Relaxed surfaces of CoAlSi (P21/m)

Miller indices refer to the conventional cell with roughly a = 4.6 Å, b = 3.9 Å, c = 4.9 Å, beta = 108.8°. A slab's termination, or an adsorbate's site, needn't be the most stable one. Unless it was free, the lattice is the bulk crystal's, which may come from another functional.

A (100) slab (4 Al, 4 Co and 4 Si atoms), relaxed in r2SCAN:
12
Lattice="3.8624 0 0 0 4.8365 0 0 0 21.5828" pbc="T T F"
Si 0.966 2.036 7.121
Al 2.897 4.176 8.031
Co 2.897 1.74 8.099
Co 0.966 3.133 9.178
Al 0.966 0.7 9.341
Si 2.897 2.484 10.253
Si 0.966 3.807 11.33
Al 2.897 0.754 12.241
Co 2.897 3.158 12.405
Co 0.966 4.551 13.484
Al 0.966 2.115 13.552
Si 2.897 4.255 14.461

A (100) slab with H added as an adsorbate (8 Al, 8 Co, 1 H and 8 Si atoms), relaxed in r2SCAN with the first 12 atoms held:
25
Lattice="3.8624 4.8365 0 -3.8624 4.8365 0 0 0 21.5828" pbc="T T F"
Si 0.966 2.036 5.871
Si 0.966 6.872 5.871
Co -0.966 1.74 6.849
Al -0.966 4.176 6.781
Al 2.897 4.176 6.781
Co -0.966 6.576 6.849
Co 0.966 3.133 7.928
Co 0.966 7.97 7.928
Al -2.897 5.536 8.091
Al 0.966 5.536 8.091
Si -0.966 2.484 9.003
Si -0.966 7.321 9.003
Si -2.89 3.793 10.081
Si 0.959 3.793 10.081
Al 2.897 5.575 10.94
Al -0.966 5.588 11.109
Co -0.966 7.973 11.142
Co -0.966 3.143 11.182
Co -2.893 4.541 12.223
Co 0.961 4.541 12.223
Al 0.946 2.106 12.308
Al 0.986 6.943 12.308
Si 2.897 4.29 13.157
Si -0.966 4.142 13.288
H -0.966 3.8 14.745

A (100) slab with H added as an adsorbate (8 Al, 8 Co, 1 H and 8 Si atoms), relaxed in r2SCAN with the first 12 atoms held:
25
Lattice="3.8624 4.8365 0 -3.8624 4.8365 0 0 0 21.5828" pbc="T T F"
Si 0.966 2.036 5.871
Si 0.966 6.872 5.871
Co -0.966 1.74 6.849
Al -0.966 4.176 6.781
Al 2.897 4.176 6.781
Co -0.966 6.576 6.849
Co 0.966 3.133 7.928
Co 0.966 7.97 7.928
Al -2.897 5.536 8.091
Al 0.966 5.536 8.091
Si -0.966 2.484 9.003
Si -0.966 7.321 9.003
Si -2.897 3.848 10.078
Si 0.965 3.854 10.069
Al -0.943 5.588 11.015
Al 2.873 5.588 11.015
Co -0.984 3.168 11.152
Co -0.948 8.005 11.152
Al 0.965 2.158 12.231
Co -2.897 4.586 12.337
Co 0.965 4.555 12.251
Al 0.965 6.96 12.331
Si 2.855 4.08 13.249
Si -0.925 4.075 13.25
H -2.883 5.606 13.472

A (100) slab with CO added as an adsorbate (8 Al, 1 C, 8 Co, 1 O and 8 Si atoms), relaxed in r2SCAN with the first 12 atoms held:
26
Lattice="3.8624 4.8365 0 -3.8624 4.8365 0 0 0 21.5828" pbc="T T F"
Si 0.966 2.036 5.871
Si 0.966 6.872 5.871
Co -0.966 1.74 6.849
Al -0.966 4.176 6.781
Al 2.897 4.176 6.781
Co -0.966 6.576 6.849
Co 0.966 3.133 7.928
Co 0.966 7.97 7.928
Al -2.897 5.536 8.091
Al 0.966 5.536 8.091
Si -0.966 2.484 9.003
Si -0.966 7.321 9.003
Si -2.878 3.804 10.064
Si 0.981 3.827 10.057
Al -0.924 5.601 11.019
Al 2.839 5.612 10.961
Co -0.948 3.162 11.208
Co -0.95 8.004 11.153
Co -2.889 4.61 12.146
Al 0.966 2.125 12.261
Co 0.991 4.569 12.282
Al 0.97 7.045 12.473
Si 2.964 4.277 13.163
Si -1.101 4.106 13.308
C 0.221 5.332 13.733
O 0.427 6.46 14.259

A (100) slab with CO added as an adsorbate (8 Al, 1 C, 8 Co, 1 O and 8 Si atoms), relaxed in r2SCAN with the first 12 atoms held:
26
Lattice="3.8624 4.8365 0 -3.8624 4.8365 0 0 0 21.5828" pbc="T T F"
Si 0.966 2.036 5.871
Si 0.966 6.872 5.871
Co -0.966 1.74 6.849
Al -0.966 4.176 6.781
Al 2.897 4.176 6.781
Co -0.966 6.576 6.849
Co 0.966 3.133 7.928
Co 0.966 7.97 7.928
Al -2.897 5.536 8.091
Al 0.966 5.536 8.091
Si -0.966 2.484 9.003
Si -0.966 7.321 9.003
Si 0.965 3.848 10.075
Si -2.897 3.869 10.059
Al -0.983 5.574 11.049
Al 2.915 5.575 11.052
Co -0.93 3.168 11.158
Co -1.001 8.006 11.158
Co -2.897 4.553 12.226
Al 0.964 7.006 12.173
Al 0.968 2.109 12.327
Co 0.964 4.602 12.479
Si -1.083 3.97 13.293
Si 3.014 3.967 13.296
C 0.967 5.327 14.042
O 0.966 5.827 15.091

A (100) slab with CO added as an adsorbate (8 Al, 1 C, 8 Co, 1 O and 8 Si atoms), relaxed in r2SCAN with the first 12 atoms held:
26
Lattice="3.8624 4.8365 0 -3.8624 4.8365 0 0 0 21.5828" pbc="T T F"
Si 0.966 2.036 5.871
Si 0.966 6.872 5.871
Co -0.966 1.74 6.849
Al -0.966 4.176 6.781
Al 2.897 4.176 6.781
Co -0.966 6.576 6.849
Co 0.966 3.133 7.928
Co 0.966 7.97 7.928
Al -2.897 5.536 8.091
Al 0.966 5.536 8.091
Si -0.966 2.484 9.003
Si -0.966 7.321 9.003
Si 0.977 3.691 10.07
Si -2.895 3.841 10.103
Al 2.968 5.59 11.026
Co -0.974 3.156 11.146
Al -1.027 5.593 11.143
Co -0.937 7.964 11.182
Co 0.982 4.593 12.048
Al 1.003 6.921 12.269
Co -2.898 4.481 12.359
Al 0.902 2.078 12.486
Si -0.913 4.093 13.32
Si 2.841 4.267 13.254
C 0.797 3.603 13.802
O 1.905 3.892 14.629
